Relaxed crystal structures

Mn4Ni3Cu9 (P4/mmm), relaxed in r2SCAN:
{"group": "P4/mmm", "cell": {"a": 7.279, "c": 3.594}, "sites": [["Mn", "4l", 0.256, 0, 0], ["Ni", "1b", 0, 0, 0.5], ["Ni", "2e", 0, 0.5, 0.5], ["Cu", "4n", 0.2542, 0.5, 0], ["Cu", "4k", 0.2545, 0.2545, 0.5], ["Cu", "1d", 0.5, 0.5, 0.5]]}

Mn2NiCu5 (P4/mmm), relaxed in r2SCAN:
{"group": "P4/mmm", "cell": {"a": 7.355, "c": 3.576}, "sites": [["Mn", "4l", 0.2632, 0, 0], ["Cu", "1b", 0, 0, 0.5], ["Ni", "2e", 0, 0.5, 0.5], ["Cu", "4n", 0.2556, 0.5, 0], ["Cu", "4k", 0.256, 0.256, 0.5], ["Cu", "1d", 0.5, 0.5, 0.5]]}

Mn3NiCu2 (P42/mmc), relaxed in r2SCAN:
{"group": "P4_2/mmc", "cell": {"a": 5.366, "c": 10.428}, "sites": [["Mn", "4j", 0.2589, 0, 0], ["Mn", "8o", 0, 0.2607, 0.1639], ["Ni", "4m", 0.258, 0.5, 0], ["Cu", "8p", 0.5, 0.2624, 0.1659]]}

Mn4NiCu4 (I4/mmm), relaxed in r2SCAN:
{"group": "I4/mmm", "cell": {"a": 7.833, "c": 3.717}, "sites": [["Ni", "2a", 0, 0, 0], ["Mn", "8i", 0.3229, 0, 0], ["Cu", "8h", 0.337, 0.337, 0]]}

Mn6Ni5Cu25 (P4/mmm), relaxed in r2SCAN:
{"group": "P4/mmm", "cell": {"a": 10.867, "c": 3.574}, "sites": [["Mn", "4l", 0.1716, 0, 0], ["Mn", "2f", 0, 0.5, 0], ["Ni", "1b", 0, 0, 0.5], ["Ni", "4m", 0.3351, 0, 0.5], ["Cu", "8p", 0.1703, 0.336, 0], ["Cu", "4n", 0.3359, 0.5, 0], ["Cu", "4k", 0.1711, 0.1711, 0.5], ["Cu", "4k", 0.3357, 0.3357, 0.5], ["Cu", "4o", 0.1702, 0.5, 0.5], ["Cu", "1d", 0.5, 0.5, 0.5]]}

Mn4Ni3Cu8Al (P4/mmm), relaxed in r2SCAN:
{"group": "P4/mmm", "cell": {"a": 7.338, "c": 3.578}, "sites": [["Mn", "4l", 0.2523, 0, 0], ["Ni", "1b", 0, 0, 0.5], ["Ni", "2e", 0, 0.5, 0.5], ["Cu", "4n", 0.2518, 0.5, 0], ["Cu", "4k", 0.2533, 0.2533, 0.5], ["Al", "1d", 0.5, 0.5, 0.5]]}

Mn4Ni3PdCu8 (P4/mmm), relaxed in r2SCAN:
{"group": "P4/mmm", "cell": {"a": 7.32, "c": 3.622}, "sites": [["Mn", "4l", 0.2551, 0, 0], ["Ni", "1b", 0, 0, 0.5], ["Ni", "2e", 0, 0.5, 0.5], ["Cu", "4n", 0.2472, 0.5, 0], ["Cu", "4k", 0.2507, 0.2507, 0.5], ["Pd", "1d", 0.5, 0.5, 0.5]]}

Mn2NiCu2 (P42/m), relaxed in r2SCAN:
{"group": "P4_2/m", "cell": {"a": 5.873, "c": 3.557}, "sites": [["Mn", "4j", 0.2139, 0.8945, 0], ["Ni", "2c", 0, 0.5, 0], ["Cu", "4j", 0.5979, 0.6942, 0]]}

Mn4Ni2PdCu9 (P4/mmm), relaxed in r2SCAN:
{"group": "P4/mmm", "cell": {"a": 7.345, "c": 3.641}, "sites": [["Mn", "4l", 0.2661, 0, 0], ["Pd", "1b", 0, 0, 0.5], ["Ni", "2e", 0, 0.5, 0.5], ["Cu", "4n", 0.2567, 0.5, 0], ["Cu", "4k", 0.2587, 0.2587, 0.5], ["Cu", "1d", 0.5, 0.5, 0.5]]}

Mn4Ni5Cu6Al (P4/mmm), relaxed in r2SCAN:
{"group": "P4/mmm", "cell": {"a": 7.271, "c": 3.586}, "sites": [["Mn", "4l", 0.255, 0, 0], ["Ni", "1b", 0, 0, 0.5], ["Cu", "2e", 0, 0.5, 0.5], ["Ni", "4n", 0.2516, 0.5, 0], ["Cu", "4k", 0.2538, 0.2538, 0.5], ["Al", "1d", 0.5, 0.5, 0.5]]}

Mn2NiPdCu4 (P4/mmm), relaxed in r2SCAN:
{"group": "P4/mmm", "cell": {"a": 7.393, "c": 3.656}, "sites": [["Mn", "4l", 0.2484, 0, 0], ["Ni", "1b", 0, 0, 0.5], ["Pd", "2e", 0, 0.5, 0.5], ["Cu", "4n", 0.2623, 0.5, 0], ["Cu", "4k", 0.2574, 0.2574, 0.5], ["Ni", "1d", 0.5, 0.5, 0.5]]}

Mn4Ni3Cu8Au (P4/mmm), relaxed in r2SCAN:
{"group": "P4/mmm", "cell": {"a": 7.395, "c": 3.608}, "sites": [["Mn", "4l", 0.2541, 0, 0], ["Ni", "1b", 0, 0, 0.5], ["Ni", "2e", 0, 0.5, 0.5], ["Cu", "4n", 0.2424, 0.5, 0], ["Cu", "4k", 0.2487, 0.2487, 0.5], ["Au", "1d", 0.5, 0.5, 0.5]]}

Mn4Ni3Cu8Au (Amm2), relaxed in r2SCAN:
{"group": "Amm2", "cell": {"a": 3.643, "b": 10.413, "c": 10.388}, "sites": [["Au", "2b", 0.5, 0, 0.255], ["Cu", "2b", 0.5, 0, 0.7476], ["Cu", "2b", 0.5, 0, 0.5074], ["Ni", "2b", 0.5, 0, 0.9956], ["Cu", "4e", 0.5, 0.2546, 0.0008], ["Ni", "4e", 0.5, 0.2562, 0.2512], ["Mn", "4d", 0, 0.1337, 0.125], ["Mn", "4d", 0, 0.1267, 0.8722], ["Cu", "4d", 0, 0.1291, 0.3843], ["Cu", "4d", 0, 0.1216, 0.6256]]}

Mn4Ni3Cu8Au (P4mm), relaxed in r2SCAN:
{"group": "P4mm", "cell": {"a": 3.698, "c": 14.294}, "sites": [["Mn", "2c", 0.5, 0, 0], ["Ni", "1a", 0, 0, 0.1213], ["Ni", "1b", 0.5, 0.5, 0.1207], ["Mn", "2c", 0.5, 0, 0.2446], ["Ni", "1a", 0, 0, 0.3759], ["Au", "1b", 0.5, 0.5, 0.3813], ["Cu", "2c", 0.5, 0, 0.5112], ["Cu", "1a", 0, 0, 0.63], ["Cu", "1b", 0.5, 0.5, 0.6299], ["Cu", "2c", 0.5, 0, 0.7488], ["Cu", "1a", 0, 0, 0.869], ["Cu", "1b", 0.5, 0.5, 0.869]]}
